Relaxed point defects in Sc3Y4S8 (R-3m)

Each is one defect in a periodic cell, named by the atoms that it adds and removes. Nearby atoms may have rearranged, and its site needn't be the most stable one. Unless it was free, the lattice is the bulk crystal's, which may come from another functional.

One interstitial He atom (HeS32Sc12Y16), relaxed in r2SCAN with the lattice free:
61
Lattice="-7.6634 -4.4245 6.1362 0 -8.8489 -6.1362 7.6634 -4.4245 6.1362" pbc="T T T"
Y -3.829 -11.064 -3.049
Y 3.835 -11.063 -3.049
Y 0.004 -4.428 -3.049
S -5.728 -12.161 -1.424
S -1.929 -12.161 -1.424
S 1.932 -12.162 -1.422
S 5.737 -12.162 -1.422
S -3.829 -8.87 -1.424
S 0.004 -8.851 -1.396
S 3.835 -8.889 -1.437
S -1.899 -5.525 -1.422
S 1.887 -5.515 -1.437
S 0.003 -2.231 -1.422
Sc 3.835 -13.194 0.049
He 3.835 -6.639 0.022
Sc -1.842 -3.362 0.049
Sc -3.829 -13.196 0.055
Sc -5.675 -9.998 0.055
Sc -1.982 -9.998 0.055
Sc 1.988 -10.003 0.052
Sc 5.681 -10.003 0.052
Sc -0.002 -6.557 0.052
Sc 1.845 -3.358 0.052
S -3.829 -11.064 1.495
S 0.004 -11.05 1.47
S 3.835 -11.064 1.497
S -1.901 -7.752 1.47
S 1.888 -7.763 1.486
S 0.003 -4.427 1.497
Y -5.724 -12.158 3.081
Y -1.933 -12.158 3.081
Y 1.939 -12.156 3.088
Y 5.731 -12.156 3.088
Y -3.829 -8.875 3.081
Y 0.002 -8.852 3.087
Y 3.835 -8.878 3.093
Y -1.891 -5.523 3.088
Y 1.896 -5.52 3.093
Y 0.005 -2.239 3.088
S 0.002 -13.275 4.741
S -1.881 -9.939 4.699
S 1.905 -9.95 4.715
S 0.003 -6.655 4.715
S -3.829 -6.641 4.741
S 3.835 -6.639 4.742
Sc 0.008 -10.981 6.188
Sc -1.839 -7.783 6.188
Sc 1.848 -7.787 6.185
S 0.003 -15.475 7.607
S -1.882 -12.188 7.623
S 1.907 -12.176 7.607
S 0.003 -8.852 7.633
S -3.829 -8.816 7.623
S 3.835 -8.835 7.61
S -5.733 -5.541 7.606
S -1.924 -5.541 7.606
S 1.933 -5.542 7.61
S 5.736 -5.542 7.61
Y -1.89 -9.945 9.229
Y 1.897 -9.947 9.224
Y 0.001 -6.664 9.224
